Relaxed structures: CdSe/Zn0.1875Cd0.8125Se0.125Te0.875 on CdSe0.875Te0.125(001)

Each layer is strained to the substrate's lattice, and an alloy is one quasirandom cell.

Bulk CdSe, strained in its (001) plane (CdSe), relaxed in r2SCAN+rVV10:
{"group": "I-4m2", "cell": {"a": 4.361, "c": 6.042}, "sites": [["Cd", "2d", 0, 0.5, 0.75], ["Se", "2b", 0, 0, 0.5]]}

Bulk Zn0.1875Cd0.8125Se0.125Te0.875, strained in its (001) plane (13 Cd, 2 Se, 14 Te and 3 Zn atoms), relaxed in r2SCAN+rVV10:
32
Lattice="8.7215 0 0 0 8.7215 0 0 0 13.3668" pbc="T T T"
Cd 4.352 4.36 0.834
Zn 8.629 0.021 0.939
Cd 8.718 4.357 0.858
Cd 4.462 8.719 0.943
Te 2.091 0.022 2.434
Se 6.653 0.029 2.436
Te 2.191 4.323 2.602
Te 6.52 4.332 2.595
Cd 6.562 6.685 4.102
Cd 6.478 2.031 4.207
Cd 2.17 6.598 4.205
Cd 2.269 2.098 4.309
Se 4.397 2.039 5.902
Te 8.704 2.074 5.913
Te 4.393 6.654 5.887
Te 8.696 6.654 5.915
Zn 4.367 0.083 7.414
Cd 4.368 4.262 7.395
Zn -0.001 0.006 7.516
Cd 8.714 4.364 7.502
Te 2.201 0.018 8.959
Te 6.524 0.019 8.966
Te 2.2 4.357 9.197
Te 6.518 4.357 9.195
Cd 2.136 2.095 10.844
Cd 6.567 2.109 10.829
Cd 2.145 6.638 10.83
Cd 6.56 6.626 10.814
Te 4.362 2.139 12.525
Te 4.362 6.579 12.526
Te 8.7 2.057 12.635
Te 8.7 6.676 12.641

A superlattice of the two layers (44 Cd, 28 Se, 20 Te and 4 Zn atoms), relaxed in r2SCAN:
96
Lattice="8.7215 0 0 0 8.7215 0 0 0 38.164" pbc="T T T"
Cd 4.367 0.087 0.739
Cd 4.387 4.289 0.661
Cd 8.704 4.353 0.822
Cd 0.001 0.007 0.866
Se 2.227 4.343 2.247
Se 2.22 0.016 2.306
Se 6.509 0.017 2.319
Se 6.5 4.343 2.292
Cd 2.189 2.198 3.816
Cd 6.532 2.188 3.839
Cd 2.207 6.522 3.777
Cd 6.517 6.534 3.796
Se 0.006 2.184 5.324
Se 4.354 2.182 5.346
Se 0.005 6.537 5.278
Se 4.356 6.536 5.33
Cd 4.358 4.363 6.847
Cd 8.719 4.374 6.824
Cd 4.357 8.715 6.842
Cd 8.72 8.707 6.819
Se 2.172 4.362 8.343
Se 6.543 4.361 8.344
Se 2.173 8.716 8.347
Se 6.542 8.716 8.348
Cd 2.182 2.181 9.852
Cd 6.53 2.182 9.859
Cd 2.182 6.536 9.857
Cd 6.529 6.535 9.863
Se 4.352 2.196 11.385
Se 8.72 2.187 11.357
Se 4.352 6.518 11.385
Se 8.719 6.527 11.357
Cd 8.717 8.718 12.845
Cd 0.009 4.357 12.88
Cd 4.338 4.359 12.94
Cd 4.35 8.716 12.869
Se 6.562 4.362 14.405
Se 2.161 8.712 14.368
Se 6.545 8.71 14.354
Se 2.145 4.362 14.459
Cd 2.13 2.135 15.921
Cd 6.573 2.156 15.874
Cd 2.116 6.578 15.941
Cd 6.589 6.555 15.897
Se 4.37 2.162 17.339
Se 4.37 6.551 17.346
Se 8.69 2.047 17.476
Se 8.691 6.665 17.524
Cd 4.354 4.357 18.813
Zn 8.632 0.021 18.912
Cd 8.711 4.336 18.867
Cd 4.457 8.717 18.871
Te 2.102 0.021 20.392
Se 6.64 0.028 20.39
Te 2.198 4.318 20.58
Te 6.509 4.328 20.58
Cd 6.562 6.691 22.066
Cd 6.481 2.02 22.176
Cd 2.174 6.601 22.168
Cd 2.276 2.088 22.277
Se 4.401 2.041 23.875
Te 8.709 2.075 23.88
Te 4.394 6.655 23.855
Te 8.699 6.655 23.877
Zn 4.376 0.082 25.385
Cd 4.373 4.266 25.371
Zn 0.005 0.007 25.478
Cd 8.718 4.368 25.472
Te 2.205 0.019 26.921
Te 6.532 0.019 26.932
Te 2.203 4.359 27.173
Te 6.523 4.358 27.172
Cd 2.144 2.091 28.813
Cd 6.569 2.105 28.802
Cd 2.153 6.646 28.8
Cd 6.565 6.632 28.788
Te 4.365 2.125 30.5
Te 4.368 6.604 30.5
Te 8.706 2.043 30.603
Te 8.709 6.694 30.611
Cd 4.351 4.366 32.143
Cd 0.004 4.36 32.162
Cd 4.461 0.002 32.319
Zn 8.636 0.024 32.3
Te 2.087 0.029 33.821
Se 6.661 0.035 33.811
Te 2.191 4.327 33.904
Te 6.527 4.338 33.889
Cd 6.583 6.658 35.441
Cd 6.488 2.076 35.551
Cd 2.159 6.566 35.555
Cd 2.275 2.144 35.663
Se 4.409 2.152 37.228
Te 4.401 6.585 37.208
Te 8.707 2.159 37.263
Te 8.696 6.561 37.277
